Relaxed surfaces of CaHgCdF6 (P-6)

Miller indices refer to the conventional cell with roughly a = 6.0 Å, c = 3.5 Å. A slab's termination, or an adsorbate's site, needn't be the most stable one. Unless it was free, the lattice is the bulk crystal's, which may come from another functional.

A (10-10) slab (3 Ca, 3 Cd, 18 F and 3 Hg atoms), relaxed in r2SCAN+rVV10 with the first 9 atoms held:
27
Lattice="3.478 0 0 0 5.9992 0 0 0 29.5995" pbc="T T F"
F 0 4.297 12.705
Cd 1.739 0 13.017
F 1.739 2.241 13.403
F 0 0.581 14.647
Ca 0 3 14.749
F 1.739 4.544 14.765
F 1.739 2.213 16.079
Hg 1.739 0 16.481
F 0 4.12 16.894
F 0 2.228 7.097
Cd 1.739 3.134 7.926
F 1.739 5.274 8.117
F 1.739 1.528 9.5
Ca 0 5.989 9.51
F 0 3.624 9.591
F 1.739 5.245 10.884
Hg 1.739 3 11.293
F 0 1.157 11.667
F 0 1.288 17.888
Cd 1.739 3.001 18.192
F 1.739 5.246 18.618
F 0 3.628 19.787
F 1.739 1.507 19.921
Ca 0 0.019 19.984
F 1.739 5.232 21.419
Hg 1.739 3.096 21.582
F 0 1.806 22.124

A (10-11) slab (8 Ca, 8 Cd, 48 F and 8 Hg atoms), relaxed in r2SCAN+rVV10 with the first 28 atoms held:
72
Lattice="6.9344 0 0 1.7444 10.8177 0 0 0 26.5806" pbc="T T F"
Hg 3.467 1.663 11.355
Hg 7.807 7.072 11.355
Ca 0 0 11.836
F 5.462 3.265 11.779
Ca 4.339 5.409 11.836
F 2.867 8.674 11.779
Cd 0.872 3.745 12.318
Cd 5.212 9.154 12.318
F 2.209 0.218 12.533
F 6.548 5.627 12.533
F 4.842 0.239 13.03
F 2.247 5.648 13.03
F 7.126 1.806 13.29
F 4.531 7.214 13.29
F 2.714 2.741 13.59
F 7.053 8.15 13.59
F 4.555 4.64 14.021
F 1.96 10.049 14.021
Hg 5.212 2.5 14.245
Hg 2.617 7.909 14.245
Ca 1.744 0.837 14.726
F 7.206 4.102 14.67
Ca 6.084 6.246 14.726
F 4.611 9.511 14.67
Cd 2.617 4.582 15.208
Cd 6.956 9.991 15.208
F 3.953 1.055 15.423
F 1.358 6.464 15.423
F 3.293 0.069 7.488
F 1.132 6.127 7.911
F 3.958 6.366 7.927
F 6.341 1.151 8.03
F 0.937 3.241 8.106
Hg 6.051 6.098 8.188
Hg 1.614 1.012 8.262
F 5.744 8.383 8.273
Ca 6.77 10.245 8.813
Ca 2.53 4.586 8.957
F 3.558 2.384 9.078
F 2.163 9.673 9.051
Cd 3.792 8.276 9.398
Cd 6.113 2.884 9.51
F 4.816 4.656 9.578
F 7.463 4.781 10.248
F 4.829 10.189 10.206
F 2.758 6.453 10.316
F 5.417 0.933 10.452
F 0.972 1.813 10.627
F 5.342 7.275 10.764
F 7.197 9.19 10.993
F 2.8 3.846 11.16
F 4.019 6.502 15.829
F 6.584 1.161 15.951
F 1.998 2.63 16.141
F 6.291 8.021 16.175
F 1.821 9.006 16.396
F 4.415 3.627 16.684
F 6.424 5.341 17.028
F 3.681 10.807 17.011
Hg 7.059 3.283 17.303
Hg 4.458 8.753 17.278
F 6.278 10.412 17.455
Ca 3.472 1.658 17.597
F 2.18 4.962 17.605
Ca 7.856 7.308 17.732
Cd 4.314 5.596 17.858
Cd 6.776 0.102 18.035
F 3.1 7.369 18.359
F 5.531 1.959 18.505
F 1.337 1.874 18.611
F 5.698 7.163 18.638
F 8.167 9.133 19.058

A (10-12) slab (7 Ca, 7 Cd, 42 F and 7 Hg atoms), relaxed in r2SCAN+rVV10 with the first 26 atoms held:
63
Lattice="5.9992 0 0 0 10.9575 0 0 0 27.2171" pbc="T T F"
F 2.418 1.201 11.424
Ca 0 1.104 11.457
F 1.455 6.567 11.462
F 3.786 5.322 11.879
Hg 0 4.94 12.006
F 4.878 10.027 12.138
F 1.702 9.072 12.457
Cd 3 3.298 12.556
F 0.758 2.932 12.678
F 4.454 1.641 13.111
Ca 3 7.135 13.106
F 5.418 7.231 13.073
F 0.786 0.395 13.528
Hg 3 0.014 13.655
F 1.879 5.1 13.787
F 4.702 4.145 14.106
Cd 0 9.329 14.205
F 3.758 8.963 14.328
F 2.418 2.305 14.722
Ca 0 2.208 14.755
F 1.455 7.671 14.76
F 3.786 6.426 15.177
Hg 0 6.044 15.304
F 4.878 0.173 15.436
F 1.702 10.176 15.755
Cd 3 4.402 15.854
F 5.364 2.077 7.279
F 2.346 0.319 8.128
Ca 0.119 0.085 8.224
F 3.172 4.11 8.354
Hg 5.564 3.747 8.539
F 5.034 9.131 8.83
F 1.81 7.89 9.267
F 0.715 1.947 9.433
Cd 2.894 2.167 9.415
F 5.361 5.607 9.458
F 4.499 0.617 9.721
Ca 2.947 5.94 9.811
Hg 3.115 9.718 10.002
F 0.923 10.331 10.22
F 1.804 4.09 10.579
F 4.584 3.059 10.787
F 3.953 7.715 10.9
Cd 0.109 8.326 10.876
F 0.768 4.053 16.002
F 4.513 2.813 16.424
F 5.367 8.32 16.387
Ca 2.964 8.304 16.534
F 0.945 1.492 16.91
Hg 3.113 1.172 17.136
F 1.912 6.273 17.096
F 4.799 5.262 17.34
Cd 5.923 10.476 17.364
F 3.74 10.063 17.708
F 2.355 3.434 17.969
Ca 5.978 3.353 18.183
F 1.215 8.93 18.258
F 5.016 1.257 18.528
Hg 0.005 7.089 18.452
F 3.833 7.384 18.744
Cd 3.079 5.307 18.981
F 0.962 5.368 19.463
F 4.576 4.071 19.765

A (11-20) slab (4 Ca, 4 Cd, 24 F and 4 Hg atoms), relaxed in r2SCAN+rVV10 with the first 15 atoms held:
36
Lattice="3.478 0 0 0 10.3909 0 0 0 26.771" pbc="T T F"
F 0 5.093 11.226
Ca 0 0 11.807
Cd 1.739 3.464 11.807
Hg 1.739 6.927 11.807
F 1.739 1.33 12.594
F 1.739 9.045 12.566
F 1.739 5.212 13.262
F 0 3.152 13.509
F 0 7.341 13.686
F 0 10.289 14.225
Hg 1.739 1.732 14.807
Ca 0 5.195 14.807
Cd 1.739 8.659 14.807
F 1.739 3.849 15.565
F 1.739 6.525 15.593
F 0 2.861 7.801
F 0 7.397 7.858
F 0 10.202 8.183
Hg 1.739 1.666 8.725
Cd 1.739 8.622 8.731
Ca 0 5.186 8.924
F 1.739 3.908 9.504
F 1.739 6.458 9.556
F 1.739 10.385 10.216
F 0 8.277 10.591
F 0 2.189 10.737
F 1.739 0.027 16.289
F 0 8.347 16.564
F 0 2.157 16.704
F 0 5.018 17.179
Cd 1.739 3.502 17.771
Ca 0 0.062 17.854
Hg 1.739 6.928 17.869
F 1.739 9.01 18.626
F 1.739 1.48 18.66
F 1.739 5.22 19.155
